Relaxed crystal structures

Fe5Pd (Cmmm), relaxed in r2SCAN:
{"group": "Cmmm", "cell": {"a": 4.118, "b": 8.855, "c": 4.111}, "sites": [["Fe", "2a", 0, 0, 0], ["Fe", "4i", 0, 0.3273, 0], ["Fe", "4j", 0, 0.1698, 0.5], ["Pd", "2c", 0.5, 0, 0.5]]}

Os5Pt (Cmmm), relaxed in r2SCAN:
{"group": "Cmmm", "cell": {"a": 3.849, "b": 11.503, "c": 3.854}, "sites": [["Os", "2a", 0, 0, 0], ["Os", "4i", 0, 0.3314, 0], ["Os", "4j", 0, 0.1714, 0.5], ["Pt", "2c", 0.5, 0, 0.5]]}

Ru5Pt (Cmmm), relaxed in r2SCAN:
{"group": "Cmmm", "cell": {"a": 3.806, "b": 11.415, "c": 3.811}, "sites": [["Ru", "2a", 0, 0, 0], ["Ru", "4i", 0, 0.331, 0], ["Ru", "4j", 0, 0.171, 0.5], ["Pt", "2c", 0.5, 0, 0.5]]}

Fe5Ni (Cmmm), relaxed in r2SCAN:
{"group": "Cmmm", "cell": {"a": 4.02, "b": 8.635, "c": 4.022}, "sites": [["Fe", "2a", 0, 0, 0], ["Fe", "4i", 0, 0.3334, 0], ["Fe", "4j", 0, 0.1658, 0.5], ["Ni", "2c", 0.5, 0, 0.5]]}

Os5Pt (C2/m), relaxed in r2SCAN:
{"group": "C2/m", "cell": {"a": 4.698, "b": 8.177, "c": 4.702, "beta": 109.27}, "sites": [["Os", "4g", 0, 0.3331, 0], ["Os", "2d", 0, 0.5, 0.5], ["Os", "4h", 0, 0.1731, 0.5], ["Pt", "2a", 0, 0, 0]]}

Os3Pt (I4/mmm), relaxed in r2SCAN:
{"group": "I4/mmm", "cell": {"a": 3.838, "c": 7.756}, "sites": [["Os", "2b", 0, 0, 0.5], ["Os", "4d", 0, 0.5, 0.25], ["Pt", "2a", 0, 0, 0]]}

Ru3Pt (Pm-3m), relaxed in r2SCAN:
{"group": "Pm-3m", "cell": {"a": 3.817}, "sites": [["Ru", "3c", 0, 0.5, 0.5], ["Pt", "1a", 0, 0, 0]]}
